Relaxed surfaces of GaAlCu2O4 (C2/m)

Miller indices refer to the conventional cell with roughly a = 11.5 Å, b = 2.9 Å, c = 5.0 Å, beta = 98.4°. A slab's termination, or an adsorbate's site, needn't be the most stable one. Unless it was free, the lattice is the bulk crystal's, which may come from another functional.

A (111) slab (5 Al, 10 Cu, 5 Ga and 20 O atoms), relaxed in r2SCAN:
40
Lattice="5.8198 0 0 -0.0025 5.9236 0 0 0 24.8936" pbc="T T F"
O 0.069 0.495 7.114
O 2.852 0.51 7.154
Cu 2.869 2.288 7.645
Cu 0.054 2.276 7.663
Al 1.452 5.419 7.745
Ga 4.374 5.461 7.666
O 2.874 4.114 8.018
O 0.049 4.099 8.103
O 1.418 5.691 9.568
O 4.419 5.689 9.584
Al 0.005 4.494 10.029
Ga 2.928 4.484 10.014
Cu 1.435 1.55 10.056
Cu 4.408 1.547 10.084
O 1.426 3.332 10.517
O 4.419 3.326 10.57
O 2.968 4.963 11.948
O 5.792 4.964 11.909
Cu 5.807 0.823 12.436
Ga 1.472 3.787 12.447
Al 4.381 3.787 12.447
Cu 2.958 0.828 12.458
O 5.795 2.611 12.945
O 2.971 2.61 12.985
O 4.344 4.247 14.324
O 1.518 4.241 14.376
Cu 1.51 0.101 14.838
Cu 4.358 0.103 14.809
Ga 0.015 3.09 14.879
Al 2.938 3.08 14.864
O 1.525 1.883 15.326
O 4.344 1.885 15.309
O 2.894 3.475 16.791
O 0.069 3.46 16.875
Al 1.491 2.155 17.149
Ga 4.389 2.112 17.227
Cu 0.074 5.286 17.249
Cu 2.89 5.298 17.231
O 0.094 1.14 17.74
O 2.876 1.155 17.78

A (10-1) slab (5 Al, 10 Cu, 5 Ga and 20 O atoms), relaxed in r2SCAN:
40
Lattice="2.9035 0 0 0 11.851 0 0 0 24.9561" pbc="T T F"
O 0 6.449 7.105
O 0 0.479 7.193
Cu 0 8.222 7.649
Cu 0 2.262 7.698
Ga 1.452 5.43 7.716
Al 1.452 11.368 7.74
O 0 10.05 8.033
O 0 4.082 8.135
O 1.452 5.665 9.635
O 1.452 11.63 9.565
Al 0 4.488 10.048
Ga 0 10.403 10.049
Cu 1.452 1.56 10.071
Cu 1.452 7.448 10.123
O 1.452 3.344 10.525
O 1.452 9.224 10.619
O 0 4.975 11.914
O 0 10.86 12.001
Cu 0 0.799 12.5
Ga 1.452 3.776 12.478
Cu 0 6.754 12.456
Al 1.452 9.702 12.478
O 0 2.578 13.042
O 0 8.543 12.955
O 1.452 10.179 14.337
O 1.452 4.209 14.431
Cu 1.452 0.105 14.833
Al 0 3.064 14.908
Cu 1.452 5.992 14.885
Ga 0 9.001 14.907
O 1.452 1.887 15.321
O 1.452 7.774 15.391
O 0 3.471 16.821
O 0 9.354 16.923
Ga 1.452 2.123 17.24
Al 1.452 8.035 17.216
Cu 0 5.291 17.259
Cu 0 11.182 17.307
O 0 7.074 17.763
O 0 1.103 17.851
